Relaxed structures: P63/mmc SrAgP(10-12) on Pnma LaYO3(100)

2 cells of SrAgP(10-12) on 2 of LaYO3(100), with [1-210] along [010]; the film is strained by +4.5% and −3.4% in the plane and +0.0% along its normal. The learned potential PET-MAD placed the film on the substrate, for up to three pairs of terminations. DFT then relaxed up to 6 Å on each side of the interface, with the rest of the substrate held and the rest of the film rigid, and the same atoms of each slab alone.

The interface (32 Ag, 24 La, 72 O, 32 P, 32 Sr and 24 Y atoms), relaxed in r2SCAN+rVV10:
216
Lattice="0 8.4871 0 -11.7352 0 0 0 0 53.76" pbc="T T F"
O -6.617 0.135 7.376
O -0.75 0.135 7.376
O -6.617 4.106 7.378
O -0.749 4.106 7.378
O -9.453 2.12 7.843
O -3.586 2.12 7.843
La -5.918 6.365 8.027
La -0.051 6.365 8.027
Y -8.633 0.098 8.236
Y -2.766 0.098 8.236
Y -8.634 4.144 8.238
Y -2.766 4.144 8.238
La -11.673 2.122 8.33
La -5.805 2.122 8.33
O -8.161 6.364 8.447
O -2.293 6.364 8.447
O -10.469 4.877 9.4
O -4.601 4.877 9.4
O -10.47 7.856 9.396
O -4.602 7.856 9.396
O -7.727 0.545 10.109
O -1.86 0.545 10.109
O -7.726 3.692 10.108
O -1.858 3.692 10.108
O -10.963 2.121 10.787
O -5.096 2.121 10.787
La -8.936 6.365 10.872
La -3.069 6.365 10.872
Y -11.706 0.01 11.191
Y -5.838 0.01 11.191
Y -11.704 4.232 11.192
Y -5.836 4.232 11.192
O -6.588 6.366 11.492
O -0.72 6.366 11.492
La -8.714 2.121 11.552
La -2.847 2.121 11.552
O -9.928 4.83 12.395
O -4.06 4.83 12.395
O -9.928 7.901 12.395
O -4.06 7.901 12.395
O -6.994 0.587 13.076
O -1.126 0.587 13.076
O -6.994 3.657 13.076
O -1.126 3.657 13.076
O -9.565 2.122 13.89
O -3.697 2.122 13.89
La -11.642 6.365 13.952
La -5.774 6.365 13.952
Y -8.801 0 14.254
Y -2.934 0 14.254
Y -8.801 4.244 14.254
Y -2.934 4.244 14.254
La -5.961 2.122 14.556
La -0.093 2.122 14.556
O -8.038 6.365 14.618
O -2.17 6.365 14.618
O -10.609 4.83 15.432
O -4.741 4.83 15.432
O -10.609 7.901 15.432
O -4.741 7.901 15.432
O -7.675 0.587 16.113
O -1.808 0.587 16.113
O -7.675 3.657 16.113
O -1.808 3.657 16.113
O -10.971 2.122 16.928
O -5.104 2.122 16.928
La -8.895 6.365 16.989
La -3.027 6.365 16.989
Y -5.868 0 17.291
Y 0 0 17.291
Y -5.868 4.244 17.291
Y 0 4.244 17.291
La -8.708 2.122 17.594
La -2.841 2.122 17.594
O -6.631 6.365 17.655
O -0.764 6.365 17.655
O -9.928 4.83 18.47
O -4.06 4.83 18.47
O -9.928 7.901 18.47
O -4.06 7.901 18.47
O -6.994 0.587 19.151
O -1.126 0.587 19.151
O -6.994 3.657 19.151
O -1.126 3.657 19.151
La -11.633 6.357 20.015
O -9.531 2.119 20.071
O -3.635 2.119 20.062
La -5.83 6.352 20.223
Y -8.799 0.013 20.3
Y -8.794 4.265 20.327
Y -2.924 4.255 20.284
Y -2.911 8.463 20.294
La -5.958 2.126 20.663
La -0.114 2.164 20.659
O -8.139 6.382 20.677
O -2.166 6.36 20.696
O -10.759 4.649 21.354
O -4.693 4.717 21.536
O -4.689 7.966 21.529
O -10.595 7.897 21.57
O -1.68 0.632 22.11
O -7.527 3.597 22.081
O -7.616 0.532 22.222
O -1.786 3.724 22.191
O -5.179 2.095 23.008
La -3.066 6.268 23.004
O -11.152 2.18 23.057
O -6.371 6.342 23.071
La -8.667 6.687 23.127
Y -11.636 4.36 23.315
La -2.952 2.103 23.351
La -8.844 2.216 23.395
Y -11.688 8.423 23.383
Y -5.84 4.261 23.466
Y -5.757 8.428 23.473
O -0.831 6.367 23.646
O -9.669 4.836 24.136
O -9.731 0.059 24.319
O -3.711 8.229 24.316
O -3.81 4.435 24.424
Ag -0.912 5.737 25.909
P -7.216 3.203 25.978
P -7.089 7.521 26.085
Ag -0.927 1.364 26.205
Sr -9.424 5.302 26.439
Sr -9.423 0.858 26.558
Sr -3.735 3.514 26.638
Sr -3.737 7.61 26.6
Ag -6.224 5.37 26.842
Ag -6.128 1.203 26.867
P -0.517 3.568 26.85
P -0.542 7.724 27.172
Ag -10.428 3.285 28.72
P -4.505 1.23 28.824
P -4.56 5.451 28.85
Ag -10.378 7.526 28.892
Sr -6.988 3.301 29.247
Sr -1.157 5.484 29.297
Sr -6.946 7.551 29.257
Sr -1.178 1.249 29.403
P -9.501 1.216 29.801
Ag -3.637 3.348 29.817
P -9.491 5.398 29.779
Ag -3.629 7.584 29.793
Ag -7.722 1.212 31.648
P -1.894 3.334 31.614
Ag -7.722 5.455 31.648
P -1.894 7.578 31.614
Sr -4.34 1.209 32.107
Sr -10.208 3.332 32.11
Sr -4.34 5.452 32.107
Sr -10.208 7.576 32.11
Ag -0.954 1.213 32.567
P -6.784 3.334 32.601
Ag -0.954 5.457 32.567
P -6.784 7.577 32.601
P -10.932 1.212 34.411
Ag -5.024 3.333 34.445
P -10.932 5.456 34.411
Ag -5.024 7.577 34.445
Sr -7.511 1.21 34.907
Sr -1.643 3.331 34.905
Sr -7.511 5.454 34.907
Sr -1.643 7.574 34.905
P -4.087 1.212 35.398
Ag -9.991 3.335 35.364
P -4.087 5.456 35.398
Ag -9.991 7.578 35.364
Ag -2.327 1.212 37.242
P -8.235 3.334 37.209
Ag -2.327 5.455 37.242
P -8.235 7.578 37.209
Sr -10.681 1.209 37.702
Sr -4.813 3.332 37.705
Sr -10.681 5.452 37.702
Sr -4.813 7.576 37.705
Ag -7.294 1.213 38.162
P -1.389 3.334 38.196
Ag -7.294 5.457 38.162
P -1.389 7.577 38.196
P -5.538 1.212 40.006
Ag -11.365 3.333 40.04
P -5.538 5.456 40.006
Ag -11.365 7.577 40.04
Sr -2.116 1.21 40.502
Sr -7.984 3.331 40.5
Sr -2.116 5.454 40.502
Sr -7.984 7.574 40.5
P -10.427 1.212 40.993
Ag -4.597 3.335 40.959
P -10.427 5.456 40.993
Ag -4.597 7.578 40.959
Ag -8.715 1.209 42.812
P -2.8 3.336 42.78
Ag -8.715 5.453 42.812
P -2.8 7.58 42.78
Sr -5.32 1.21 43.307
Sr -11.209 3.333 43.26
Sr -5.32 5.454 43.307
Sr -11.209 7.577 43.26
Ag -1.967 1.213 43.816
P -7.839 3.334 43.816
Ag -1.967 5.456 43.816
P -7.839 7.578 43.816
P -0.143 1.216 45.646
P -0.143 5.459 45.646
Ag -6.027 3.335 45.733
Ag -6.027 7.579 45.733
Sr -8.398 1.214 45.974
Sr -8.398 5.457 45.974
Sr -2.85 3.333 46.174
Sr -2.85 7.577 46.174
P -4.993 1.215 46.364
Ag -11.186 3.339 46.42
P -4.993 5.458 46.364
Ag -11.186 7.583 46.42

The strained slab of P63/mmc SrAgP(10-12) alone (32 Ag, 32 P and 32 Sr atoms), relaxed in r2SCAN+rVV10:
96
Lattice="0 8.4871 0 -11.7352 0 0 0 0 33.6" pbc="T T F"
Ag -0.884 1.308 6.609
Ag -0.885 5.551 6.609
P -7.191 3.428 6.76
P -7.191 7.672 6.76
Sr -9.296 1.307 6.91
Sr -9.296 5.55 6.91
Sr -3.775 3.428 7.153
Sr -3.775 7.672 7.153
Ag -6.146 1.307 7.428
Ag -6.146 5.55 7.428
P -0.438 3.429 7.474
P -0.438 7.673 7.474
Ag -10.258 3.428 9.242
Ag -10.258 7.672 9.242
P -4.371 1.306 9.297
P -4.371 5.55 9.298
Sr -1.019 1.307 9.84
Sr -6.91 3.428 9.805
Sr -1.019 5.55 9.84
Sr -6.91 7.672 9.805
P -9.454 1.306 10.313
Ag -3.505 3.428 10.29
P -9.454 5.55 10.313
Ag -3.505 7.671 10.29
Ag -7.635 1.306 12.15
P -1.808 3.429 12.116
Ag -7.635 5.55 12.15
P -1.808 7.673 12.116
Sr -4.254 1.304 12.609
Sr -10.121 3.427 12.611
Sr -4.254 5.547 12.609
Sr -10.121 7.671 12.611
Ag -0.867 1.308 13.069
P -6.697 3.429 13.103
Ag -0.867 5.551 13.069
P -6.697 7.673 13.103
P -10.846 1.307 14.913
Ag -4.938 3.428 14.947
P -10.846 5.551 14.913
Ag -4.938 7.672 14.947
Sr -7.424 1.305 15.409
Sr -1.556 3.426 15.407
Sr -7.424 5.549 15.409
Sr -1.556 7.669 15.407
P -4 1.307 15.9
Ag -9.905 3.43 15.866
P -4 5.551 15.9
Ag -9.905 7.673 15.866
Ag -2.241 1.306 17.744
P -8.149 3.429 17.711
Ag -2.241 5.55 17.744
P -8.149 7.673 17.711
Sr -10.594 1.304 18.204
Sr -4.727 3.427 18.206
Sr -10.594 5.547 18.204
Sr -4.727 7.671 18.206
Ag -7.208 1.308 18.664
P -1.303 3.429 18.698
Ag -7.208 5.551 18.664
P -1.303 7.673 18.698
P -5.452 1.307 20.508
Ag -11.279 3.428 20.542
P -5.452 5.551 20.508
Ag -11.279 7.672 20.542
Sr -2.03 1.305 21.004
Sr -7.897 3.426 21.002
Sr -2.03 5.549 21.004
Sr -7.897 7.669 21.002
P -10.341 1.307 21.495
Ag -4.511 3.43 21.461
P -10.341 5.551 21.495
Ag -4.511 7.673 21.461
Ag -8.628 1.304 23.314
P -2.713 3.431 23.282
Ag -8.628 5.548 23.314
P -2.713 7.675 23.282
Sr -5.233 1.305 23.809
Sr -11.122 3.428 23.761
Sr -5.233 5.549 23.809
Sr -11.122 7.672 23.761
Ag -1.881 1.308 24.318
P -7.753 3.429 24.318
Ag -1.881 5.551 24.318
P -7.753 7.673 24.318
P -0.057 1.31 26.148
P -0.057 5.554 26.148
Ag -5.941 3.43 26.235
Ag -5.941 7.674 26.235
Sr -8.311 1.309 26.476
Sr -8.311 5.553 26.476
Sr -2.763 3.428 26.675
Sr -2.763 7.672 26.675
P -4.907 1.31 26.866
Ag -11.099 3.434 26.922
P -4.907 5.553 26.866
Ag -11.099 7.678 26.922
